Relaxed structures from a DFT study of Mo(NMe2)4 adsorbed on bare Cu2O(111)

They can include metastable forms and reference structures, such as a clean host or a free molecule. Learned potentials proposed many of the starting structures, and made any amorphous part.

A slab (C8Cu64H24MoN4O32), relaxed in r2SCAN+rVV10 with the first 48 atoms held:
133
Lattice="11.9648 0 0 -5.9824 10.3618 0 0 0 33" pbc="T T F"
O 3.5 1.739 5
O 9.482 1.739 5
O 0.509 6.92 5
O 6.491 6.92 5
Cu -1.04 2.603 5.627
Cu 4.942 2.603 5.627
Cu -4.031 7.784 5.627
Cu 1.951 7.784 5.627
Cu 3.378 0.077 5.687
Cu 9.361 0.077 5.687
Cu 2.124 2.662 5.716
Cu 8.107 2.662 5.716
Cu 0.387 5.258 5.687
Cu 6.369 5.258 5.687
Cu -0.867 7.843 5.716
Cu 5.116 7.843 5.716
O 0.505 3.472 6.111
O 6.487 3.472 6.111
O -2.486 8.653 6.111
O 3.496 8.653 6.111
Cu -2.011 4.684 6.224
Cu 3.971 4.684 6.224
Cu -5.002 9.865 6.224
Cu 0.98 9.865 6.224
O -0.15 0.395 7.472
O 5.833 0.395 7.472
O -3.141 5.576 7.472
O 2.841 5.576 7.472
Cu 0.05 3.676 7.914
Cu 6.032 3.676 7.914
Cu -2.941 8.857 7.914
Cu 3.041 8.857 7.914
Cu 1.334 1.229 8.211
Cu 4.325 1.218 8.158
Cu 7.316 1.229 8.211
Cu 10.307 1.218 8.158
Cu -1.658 6.41 8.211
Cu 1.334 6.399 8.158
Cu 4.325 6.41 8.211
Cu 7.316 6.399 8.158
Cu 2.772 3.872 8.253
Cu 8.754 3.872 8.253
Cu -0.219 9.053 8.253
Cu 5.763 9.053 8.253
O 2.842 2.11 8.836
O 8.824 2.11 8.836
O -0.149 7.291 8.836
O 5.833 7.291 8.836
O -0.203 3.935 9.74
O -3.234 9.102 9.732
O 5.751 3.68 9.758
O 2.721 8.852 9.752
Cu 7.228 4.65 10.336
Cu 4.197 9.843 10.3
Cu -0.233 2.207 10.404
Cu -1.716 4.808 10.353
Cu -3.232 7.378 10.403
Cu -4.743 9.982 10.353
Cu 5.78 1.963 10.475
Cu 4.284 4.538 10.5
Cu 1.311 4.673 10.537
Cu 2.791 7.148 10.515
Cu 1.27 9.719 10.535
Cu -1.714 9.844 10.501
Cu 8.817 1.849 10.648
Cu 5.844 7.07 10.649
Cu 2.666 2.055 10.653
Cu -0.222 7.245 10.668
O 11.646 0.449 10.937
O 8.689 5.624 10.946
O 5.786 0.266 11.236
O 2.848 5.436 11.262
O 8.882 1.561 12.467
O 2.561 2.012 12.487
Cu 4.296 2.747 12.546
Cu 8.728 4.588 12.523
O 5.919 6.754 12.463
O -0.341 7.208 12.502
Cu 5.654 9.689 12.46
Cu 2.522 0.176 12.737
Cu 1.003 2.962 12.765
Cu 6.084 4.946 12.808
Cu -0.51 5.401 12.844
Cu 1.339 7.91 12.808
Cu -1.898 8.143 12.794
Cu 3.058 10.117 12.841
Cu 7.388 2.559 12.904
Cu 10.21 2.73 12.94
Cu 4.375 7.672 12.912
Cu 7.261 7.914 12.904
Cu 3.301 5.083 13.037
Cu 5.509 0.44 13.07
O -3.365 8.914 13.524
O 5.827 3.281 13.556
O -0.424 3.749 13.562
O 2.891 8.464 13.554
H 2.244 0.998 14.915
N 3.586 4.764 14.907
N 5.507 0.735 14.962
H 7.5 1.502 15.001
H 1.569 4.099 15.118
H 5.376 5.904 15.067
H 1.413 10.094 15.052
H 1.774 5.855 15.152
Mo 4.596 2.748 15.259
H 7.006 4.54 15.289
H -2.19 9.884 15.303
C 6.922 0.661 15.394
H 3.894 6.825 15.359
C 2.221 4.901 15.464
C 4.38 5.852 15.509
H -0.653 9.049 15.488
C -1.172 10 15.663
C 2.037 1.365 15.924
H 1.085 1.913 15.896
C 7.035 4.157 16.307
N 3.114 2.216 16.4
H 7.99 3.631 16.444
H 6.986 0.685 16.488
H 1.905 0.491 16.576
N 5.922 3.259 16.564
H 2.246 4.899 16.559
H 4.491 5.688 16.591
H -1.184 10.181 16.747
H 7.022 5.006 17.002
C 2.808 2.698 17.738
H 1.785 3.091 17.794
C 6.046 2.668 17.888
H 5.326 1.863 18.023
H 7.054 2.267 18.046
H 3.5 3.483 18.037
H 2.878 1.873 18.461
H 5.875 3.427 18.664
